Relaxed point defects in CdBe3Po4 (I-42m)

Each is one defect in a periodic cell, named by the atoms that it adds and removes. Nearby atoms may have rearranged, and its site needn't be the most stable one. Unless it was free, the lattice is the bulk crystal's, which may come from another functional.

One interstitial H atom (Be18Cd6HPo24, charge +1), loosely relaxed in r2SCAN+rVV10:
49
Lattice="3.0405 -9.1215 -6.0121 3.0405 9.1215 -6.0121 9.1215 -3.0405 6.0121" pbc="T T T"
Be 6.085 -3.035 -9.052
Be 9.18 -0.115 -8.876
Be 5.991 3.191 -8.922
Po 4.677 -4.664 -7.669
Po 7.456 -1.454 -7.559
Po 4.709 1.364 -7.631
Be 6.282 -5.872 -6.236
Cd 9.173 -3.093 -5.956
Cd 3.046 -3.007 -6.006
Be 6.097 -0.001 -6.004
Cd 3.053 3.071 -6.013
H 5.583 -7.039 -5.416
Po 7.442 -4.709 -4.357
Po 13.51 -4.721 -4.393
Po 4.698 -1.353 -4.394
Po 10.795 -1.368 -4.387
Po 7.48 1.384 -4.404
Po 4.717 4.721 -4.407
Po 4.448 -7.699 -4.095
Be 6.12 3.067 -3.05
Be 9.133 -6.104 -3.013
Be 6.07 -3.001 -3.009
Be 12.145 -3.045 -3.02
Be 3.029 0.029 -3.037
Be 9.128 0.006 -3.011
Po 4.475 1.662 -1.67
Po 10.511 -10.466 -1.625
Po 7.747 -7.734 -1.589
Po 4.445 -4.381 -1.583
Po 10.491 -4.421 -1.623
Po 1.686 -1.639 -1.628
Po 7.739 -1.646 -1.625
Po 10.513 1.666 -1.627
Po 7.758 4.425 -1.633
Cd 12.067 5.995 -0.085
Be 9.129 -9.12 0.005
Cd 6.101 -6.062 0.026
Be 3.042 -3.01 0.004
Be 9.115 -3.032 -0.024
Cd 6.091 0.006 0.01
Be 9.117 3.025 -0.028
Po 10.487 -7.697 1.614
Po 7.753 -4.387 1.622
Po 4.43 -1.647 1.628
Po 10.509 -1.649 1.586
Po 7.746 1.666 1.611
Be 9.113 -6.047 3.008
Be 6.095 -3.026 3.006
Be 9.131 -0.005 2.967

One interstitial H atom (Be18Cd6HPo24, charge -1), loosely relaxed in r2SCAN+rVV10:
49
Lattice="3.0405 -9.1215 -6.0121 3.0405 9.1215 -6.0121 9.1215 -3.0405 6.0121" pbc="T T T"
Be 9.101 0.019 -8.894
Po 7.429 -1.392 -7.683
Po 4.773 1.322 -7.677
Po 4.661 -4.648 -7.36
Cd 3.107 2.952 -6.111
Cd 9.069 -2.952 -6.024
Be 12.143 -0.082 -6.011
Be 6.19 -0.019 -6.036
Be 6.038 6.104 -5.984
Be 6.12 -6.1 -5.936
Po 4.715 -7.477 -4.369
Po 13.484 -4.668 -4.442
Po 4.738 -1.335 -4.351
Po 7.472 1.402 -4.371
Po 4.681 4.64 -4.416
Po 7.484 -4.668 -4.341
Po 10.753 -1.384 -4.339
Be 2.385 5.355 -3.553
Be 3.061 -6.073 -3.014
Be 6.07 -3.033 -2.961
Be 12.155 -3.049 -2.996
Be 3.058 0.006 -2.956
Be 9.122 0.028 -2.969
Be 6.047 3.02 -3.005
Be 12.135 3.042 -2.972
Be 9.113 -6.046 -2.935
Be 9.073 6.115 -2.911
Po 10.46 -10.452 -1.662
Po 7.752 -7.712 -1.555
Po 4.403 -4.405 -1.575
Po 10.494 -4.379 -1.557
Po 1.626 -1.634 -1.576
Po 7.723 -1.628 -1.566
Po 4.421 1.666 -1.565
Po 10.472 1.684 -1.559
Po 7.648 4.441 -1.638
Cd 12.086 -12.066 -0.026
Cd 6.099 -6.042 0.047
Be 9.097 -3.004 0.048
Be 9.004 3.127 -0.029
Cd 6.061 -0.009 0.089
Cd 12.065 -5.98 0.168
Po 10.556 -1.66 1.636
Po 7.695 1.74 1.627
Po 10.458 -7.764 1.659
Po 7.724 -4.383 1.679
Po 4.375 -1.645 1.67
H 10.708 1.439 1.654
Be 9.844 0.646 2.477

One interstitial H atom (Be18Cd6HPo24, atomic moments summing to 0.6 μB), loosely relaxed in r2SCAN+rVV10:
49
Lattice="3.0405 -9.1215 -6.0121 3.0405 9.1215 -6.0121 9.1215 -3.0405 6.0121" pbc="T T T"
Be 6.074 -2.997 -9.062
Be 9.148 -0.062 -8.861
Be 5.967 3.097 -8.827
Po 4.706 -4.636 -7.705
Po 7.459 -1.449 -7.552
Po 4.626 1.354 -7.534
Be 6.188 -6.056 -6.308
H 5.377 -7.145 -6.04
Cd 3.051 -3.077 -6.001
Be 6.083 -0.021 -5.995
Be 12.19 -0.005 -5.958
Cd 3.072 -9.066 -5.926
Cd 9.094 -3.137 -5.919
Cd 3.013 3.095 -5.948
Po 7.54 1.377 -4.458
Po 7.37 -4.816 -4.398
Po 13.52 -4.676 -4.412
Po 4.693 -1.405 -4.398
Po 10.782 -1.409 -4.384
Po 4.731 4.753 -4.414
Po 4.543 -7.561 -4.011
Be 6.205 3.079 -3.121
Be 9.114 -6.115 -3.02
Be 6.067 -3.065 -3.019
Be 12.134 -3.066 -2.979
Be 3.071 0.034 -3.035
Be 9.136 -0.011 -3.01
Po 4.581 1.693 -1.791
Po 10.556 -10.462 -1.567
Po 7.79 -7.751 -1.559
Po 10.483 -4.462 -1.593
Po 7.728 -1.67 -1.622
Po 1.685 -1.566 -1.575
Po 10.505 1.68 -1.616
Po 7.764 4.461 -1.628
Po 4.417 -4.372 -1.545
Cd 6.14 -6.044 -0.012
Be 3.055 -2.957 0.023
Be 9.117 -3.04 -0.008
Cd 6.072 0.025 -0.035
Be 9.113 3.051 -0.022
Po 7.747 -4.387 1.642
Po 4.445 -1.592 1.649
Po 10.49 -1.648 1.621
Po 7.729 1.66 1.588
Po 10.505 -7.712 1.681
Be 9.138 -6.02 3.046
Be 6.114 -2.981 3.034
Be 9.125 0.029 2.991
